Relaxed surfaces of FeNi7 (P-6m2)

Miller indices refer to the conventional cell with roughly a = 4.9 Å, c = 4.0 Å. A slab's termination, or an adsorbate's site, needn't be the most stable one. Unless it was free, the lattice is the bulk crystal's, which may come from another functional.

A (0001) slab (3 Fe and 21 Ni atoms, net moment 24.8 μB), relaxed in r2SCAN with the first 8 atoms held:
24
Lattice="4.9511 0 0 -2.4755 4.2877 0 0 0 24.2102" pbc="T T F"
Fe 0 0 11.098
Ni -1.227 2.15 11.098
Ni 1.227 2.15 11.098
Ni 0 4.275 11.098
Ni 1.258 0.727 13.112
Ni 3.693 0.727 13.112
Ni 2.476 2.835 13.112
Ni 0 2.858 13.112
Fe 0 0 7.078
Ni -1.228 2.15 7.107
Ni 1.228 2.15 7.107
Ni 0 4.276 7.107
Ni 0 2.858 9.048
Ni 1.255 0.725 9.092
Ni 3.696 0.725 9.092
Ni 2.476 2.838 9.092
Fe 0 0 15.116
Ni -1.229 2.149 15.131
Ni 1.229 2.149 15.131
Ni 0 4.278 15.131
Ni 1.238 0.715 17.107
Ni 3.713 0.715 17.107
Ni 0 2.858 17.131
Ni 2.476 2.858 17.107

A (10-10) slab (3 Fe and 21 Ni atoms, net moment 24.9 μB), relaxed in r2SCAN with the first 8 atoms held:
24
Lattice="4.0281 0 0 0 4.9511 0 0 0 25.5863" pbc="T T F"
Ni 2.014 0 11.358
Ni 2.014 2.476 11.382
Ni 0 1.227 12.066
Ni 0 3.724 12.066
Ni 2.014 1.258 13.49
Ni 2.014 3.693 13.49
Fe 0 0 14.216
Ni 0 2.476 14.229
Ni 2.014 0 7.203
Ni 2.014 2.476 7.23
Ni 0 1.239 7.751
Ni 0 3.712 7.751
Ni 2.014 1.22 9.237
Ni 2.014 3.731 9.237
Ni 0 0 9.942
Fe 0 2.476 9.892
Ni 2.014 0 15.671
Ni 2.014 2.476 15.651
Ni 0 1.246 16.349
Ni 0 3.705 16.349
Ni 2.014 1.229 17.798
Ni 2.014 3.722 17.798
Ni 0 0 18.408
Fe 0 2.476 18.445

A (20-21) slab (6 Fe and 42 Ni atoms, net moment 49.6 μB), relaxed in r2SCAN with the first 16 atoms held:
48
Lattice="4.9511 0 0 2.4755 9.1262 0 0 0 23.9445" pbc="T T F"
Fe 2.476 1.541 10.86
Ni 4.951 1.536 10.871
Ni 3.703 6.107 10.855
Ni 6.199 6.107 10.855
Ni 1.217 3.661 11.165
Ni 3.734 3.661 11.165
Ni 2.476 8.218 11.176
Ni 4.951 8.207 11.197
Ni 1.227 0.537 12.748
Ni 3.724 0.537 12.748
Fe 2.476 5.097 12.753
Ni 4.951 5.091 12.764
Ni 2.476 2.637 13.089
Ni 4.951 2.648 13.068
Ni 3.734 7.216 13.058
Ni 6.168 7.216 13.058
Fe 4.951 3.564 7.101
Ni 3.714 8.127 7.144
Ni 6.188 8.127 7.144
Ni 2.476 3.558 7.183
Ni 2.476 1.078 7.407
Ni 4.951 1.079 7.436
Ni 3.695 5.661 7.401
Ni 6.207 5.661 7.401
Fe 4.951 7.097 8.94
Ni 1.237 2.538 8.958
Ni 3.714 2.538 8.958
Ni 2.476 7.096 8.981
Ni 1.22 0.104 9.279
Ni 3.731 0.104 9.279
Ni 2.476 4.656 9.289
Ni 4.951 4.65 9.287
Ni 1.222 4.092 14.643
Ni 3.729 4.092 14.643
Fe 2.476 8.645 14.659
Ni 4.951 8.655 14.666
Ni 1.25 1.664 14.958
Ni 3.702 1.664 14.958
Ni 2.476 6.204 14.98
Ni 4.951 6.225 14.969
Ni 2.476 3.087 16.509
Ni 3.732 7.672 16.511
Ni 6.17 7.672 16.511
Fe 4.951 3.032 16.575
Ni 2.476 0.644 16.794
Ni 4.951 0.598 16.794
Ni 3.717 5.161 16.765
Ni 6.185 5.161 16.765

A (30-31) slab (8 Fe and 56 Ni atoms, net moment 66.7 μB), relaxed in r2SCAN with the first 24 atoms held:
64
Lattice="4.9511 0 0 2.4755 12.8224 0 0 0 24.2597" pbc="T T F"
Fe 2.476 2.362 10.443
Ni 1.217 4.503 10.432
Ni 3.734 4.503 10.432
Ni 4.951 2.358 10.455
Ni 3.703 10.674 11.111
Ni 6.199 10.674 11.111
Ni 2.476 12.809 11.117
Ni 4.951 12.801 11.139
Fe 2.476 6.159 11.79
Ni 4.951 6.155 11.802
Ni 3.734 8.3 11.779
Ni 6.168 8.3 11.779
Ni 1.227 1.648 12.458
Ni 3.724 1.648 12.458
Ni 2.476 3.775 12.486
Ni 4.951 3.783 12.464
Fe 2.476 9.955 13.137
Ni 4.951 9.951 13.149
Ni 3.734 12.096 13.126
Ni 6.168 12.096 13.126
Ni 1.227 5.444 13.805
Ni 3.724 5.444 13.805
Ni 2.476 7.571 13.833
Ni 4.951 7.579 13.811
Ni 2.476 1.35 7.211
Ni 4.951 1.369 7.201
Ni 3.71 12.096 7.165
Ni 6.192 12.096 7.165
Fe 4.951 7.576 7.767
Ni 3.7 9.695 7.759
Ni 6.202 9.695 7.759
Ni 2.476 7.604 7.857
Ni 1.244 3.101 8.393
Ni 3.707 3.101 8.393
Ni 2.476 5.196 8.437
Ni 4.951 5.196 8.457
Ni 1.22 0.7 9.125
Ni 3.731 0.7 9.125
Fe 4.951 11.346 9.082
Ni 2.476 11.355 9.121
Ni 3.714 6.85 9.763
Ni 6.188 6.85 9.763
Ni 2.476 8.999 9.782
Ni 4.951 8.988 9.772
Ni 2.476 0.94 14.502
Fe 4.951 0.927 14.5
Ni 1.248 3.101 14.48
Ni 3.703 3.101 14.48
Ni 3.727 9.233 15.143
Ni 6.175 9.233 15.143
Ni 2.476 11.379 15.17
Ni 4.951 11.411 15.156
Ni 2.476 4.733 15.806
Ni 3.7 6.841 15.842
Ni 6.202 6.841 15.842
Fe 4.951 4.712 15.888
Ni 2.476 2.359 16.448
Ni 1.255 0.246 16.471
Ni 3.696 0.246 16.471
Ni 4.951 2.318 16.451
Ni 2.476 8.539 17.083
Fe 4.951 8.496 17.112
Ni 3.721 10.619 17.081
Ni 6.181 10.619 17.081
